Relaxed structures: Fm-3m NaCl(110) on I4mm BaSrTi2O6(100) [perovskite (110)]

2 cells of NaCl(110) on 1 of BaSrTi2O6(100), with [001] along [010]; the film is strained by +1.0% and +0.5% in the plane and −0.5% along its normal. The learned potential PET-MAD placed the film on the substrate, for up to three pairs of terminations. DFT then relaxed up to 6 Å on each side of the interface, with the rest of the substrate held and the rest of the film rigid, and the same atoms of each slab alone.

The interface (7 Ba, 20 Cl, 20 Na, 42 O, 7 Sr and 14 Ti atoms), relaxed in r2SCAN+rVV10:
110
Lattice="5.5771 0 0 0 7.928 0 0 0 51.84" pbc="T T F"
O 1.207 2.054 6.813
O 4.337 5.779 6.812
Ba 5.574 7.88 7.735
O 2.77 7.865 7.858
Ti 2.512 1.963 7.973
O 2.804 3.895 7.972
Sr 5.548 3.917 7.984
Ti 3.041 5.895 7.981
O 4.341 1.905 9.188
O 1.213 5.858 9.167
O 1.497 1.866 9.463
O 4.062 5.955 9.468
Ti 5.515 1.982 10.698
Ba 2.774 3.931 10.739
O 5.566 3.871 10.694
Ti 0.052 5.98 10.695
O 0.016 7.843 10.706
Sr 2.796 7.917 10.73
O 1.398 1.908 12.101
O 4.179 1.908 12.101
O 1.391 5.872 12.108
O 4.186 5.872 12.108
Ti 2.788 1.984 13.498
O 2.788 3.88 13.498
Sr 0 3.954 13.498
Ti 2.788 5.948 13.498
O 2.788 7.844 13.498
Ba 0 7.895 13.498
O 1.398 1.908 14.896
O 4.179 1.908 14.896
O 1.391 5.872 14.889
O 4.186 5.872 14.889
Ti 0 1.984 16.287
O 0 3.88 16.287
Ba 2.788 3.931 16.287
Ti 0 5.948 16.287
O 0 7.844 16.287
Sr 2.788 7.918 16.287
O 1.398 1.908 17.678
O 4.179 1.908 17.678
O 1.391 5.872 17.685
O 4.186 5.872 17.685
Ti 2.788 1.984 19.076
O 2.788 3.88 19.076
Sr 0 3.954 19.076
Ti 2.788 5.948 19.076
O 2.788 7.844 19.076
Ba 0 7.895 19.076
O 4.192 1.921 20.427
O 1.378 5.864 20.421
O 1.415 1.893 20.514
O 4.17 5.889 20.51
Ba 2.798 3.924 21.848
Ti 0.056 1.965 21.864
O 0.007 3.881 21.859
Ti 5.527 5.955 21.866
Sr 2.783 7.908 21.869
O 5.569 7.851 21.877
O 4.046 1.875 23.121
O 1.545 5.944 23.112
O 1.241 1.927 23.362
O 4.353 5.853 23.373
Sr 0.025 3.917 24.491
O 2.784 3.893 24.626
Ti 3.062 1.979 24.666
Ti 2.539 5.901 24.654
Ba 0.003 7.881 24.697
O 2.802 7.854 24.691
O 4.508 2.07 25.697
O 1.099 5.766 25.691
Cl 2.079 1.889 27.405
Cl 3.522 5.881 27.421
Na 5.008 1.969 27.806
Na 0.599 5.825 27.802
Na 2.805 3.893 29.369
Na 2.804 7.853 29.356
Cl 0.019 3.893 29.607
Cl 0.015 7.859 29.559
Cl 2.854 1.908 31.383
Cl 2.756 5.878 31.387
Na 0.073 1.901 31.479
Na 5.537 5.886 31.478
Cl 0.016 3.893 33.398
Na 2.805 3.893 33.398
Cl 0.016 7.857 33.398
Na 2.805 7.857 33.398
Na 0.016 1.911 35.351
Cl 2.805 1.911 35.351
Na 0.016 5.875 35.351
Cl 2.805 5.875 35.351
Cl 0.016 3.893 37.303
Na 2.805 3.893 37.303
Cl 0.016 7.857 37.303
Na 2.805 7.857 37.303
Na 0.016 1.911 39.256
Cl 2.805 1.911 39.256
Na 0.016 5.875 39.256
Cl 2.805 5.875 39.256
Cl 0.017 3.892 41.225
Na 2.803 3.894 41.178
Cl 0.017 7.856 41.225
Na 2.803 7.858 41.178
Cl 2.807 1.912 43.142
Cl 2.807 5.876 43.142
Na 0.022 1.914 43.235
Na 0.022 5.878 43.235
Na 2.806 3.892 44.937
Na 2.806 7.855 44.937
Cl 0.019 3.893 45.135
Cl 0.019 7.857 45.135

The strained slab of Fm-3m NaCl(110) alone (20 Cl and 20 Na atoms), relaxed in r2SCAN+rVV10:
40
Lattice="5.5771 0 0 0 7.928 0 0 0 30.72" pbc="T T F"
Cl 2.809 1.91 6.55
Cl 2.805 5.873 6.551
Na 0.016 1.907 6.742
Na 0.019 5.872 6.745
Na 2.809 3.895 8.449
Na 2.815 7.859 8.441
Cl 0.018 3.891 8.545
Cl 0.02 7.857 8.545
Na 0.018 1.91 10.516
Cl 2.807 1.911 10.471
Na 0.02 5.877 10.507
Cl 2.81 5.873 10.467
Cl 0.017 3.893 12.433
Na 2.806 3.893 12.433
Cl 0.017 7.857 12.433
Na 2.806 7.857 12.433
Na 0.017 1.911 14.386
Cl 2.806 1.911 14.386
Na 0.017 5.875 14.386
Cl 2.806 5.875 14.386
Cl 0.017 3.893 16.338
Na 2.806 3.893 16.338
Cl 0.017 7.857 16.338
Na 2.806 7.857 16.338
Na 0.017 1.911 18.291
Cl 2.806 1.911 18.291
Na 0.017 5.875 18.291
Cl 2.806 5.875 18.291
Na 2.803 3.893 20.213
Na 2.803 7.857 20.213
Cl 0.018 3.892 20.26
Cl 0.018 7.856 20.26
Cl 2.808 1.912 22.177
Cl 2.808 5.876 22.177
Na 0.022 1.914 22.27
Na 0.022 5.878 22.27
Na 2.807 3.891 23.972
Na 2.807 7.855 23.972
Cl 0.02 3.893 24.17
Cl 0.02 7.857 24.17
